Relaxed point defects in Sc2TeO6 (P42/mnm)

Each is one defect in a periodic cell, named by the atoms that it adds and removes. Nearby atoms may have rearranged, and its site needn't be the most stable one. Unless it was free, the lattice is the bulk crystal's, which may come from another functional.

Te in place of one Sc atom (O48Sc15Te9, charge +2, atomic moments summing to 0.9 μB), loosely relaxed in r2SCAN:
72
Lattice="-9.4774 0 0 0 -9.4774 0 -4.7387 -4.7387 9.4597" pbc="T T T"
O -8.126 -8.124 0.021
O -3.359 -8.114 0.001
O -1.362 -6.117 0.003
Te -4.739 -4.737 0.006
O -8.118 -3.354 0.001
O -6.122 -1.358 0.003
O -1.352 -1.349 0.018
O -5.625 -8.575 1.444
O -8.576 -5.623 1.443
O -0.899 -3.849 1.444
O -3.852 -0.898 1.443
O -0.882 -8.595 1.513
Sc -7.077 -7.074 1.532
Sc -2.408 -7.07 1.549
O -3.855 -5.622 1.458
O -5.623 -3.854 1.458
Sc -7.071 -2.406 1.549
Sc -2.399 -2.396 1.531
O -8.595 -0.881 1.511
O -10.919 -10.916 3.249
Te -9.475 -9.476 3.174
Sc -4.741 -9.474 3.155
O -8.035 -8.032 3.249
Sc -9.479 -4.736 3.155
Sc -4.739 -4.735 3.171
O -6.23 -10.947 3.277
O -3.25 -8.003 3.277
O -10.951 -6.225 3.277
O -6.238 -6.235 3.275
O -8.006 -3.246 3.278
O -3.239 -3.235 3.274
O -3.723 -10.482 4.718
O -8.511 -10.442 4.692
O -10.444 -8.508 4.687
O -5.756 -8.466 4.72
Te -2.398 -7.079 4.712
O -8.47 -5.753 4.718
O -3.748 -5.728 4.723
O -10.487 -3.718 4.72
O -5.731 -3.745 4.726
Te -7.081 -2.395 4.713
Te -2.382 -11.854 4.753
Te -7.097 -7.093 4.753
O -10.937 -6.245 6.149
O -10.949 -10.944 6.17
O -6.247 -10.933 6.15
O -8.008 -8.004 6.169
O -3.23 -8.017 6.15
O -6.214 -6.209 6.191
O -3.266 -3.261 6.19
O -8.02 -3.229 6.151
Sc -4.74 -9.475 6.289
Sc -9.478 -4.736 6.289
Sc -4.737 -4.738 6.291
Sc -9.478 -9.474 6.362
Sc -11.85 -11.847 7.895
Sc -7.114 -11.838 7.894
Sc -11.839 -7.113 7.894
Sc -7.107 -7.105 7.895
O -10.371 -13.321 8.006
O -5.635 -13.316 8.01
O -13.325 -10.366 8.005
O -8.585 -10.366 8.02
O -10.369 -8.582 8.022
O -5.633 -8.583 8.006
O -13.318 -5.633 8.008
O -8.588 -5.629 8.005
O -10.839 -10.837 9.447
O -8.116 -8.115 9.45
Te -4.738 -4.737 9.422
Te -4.739 -9.475 9.455
Te -9.479 -4.737 9.455
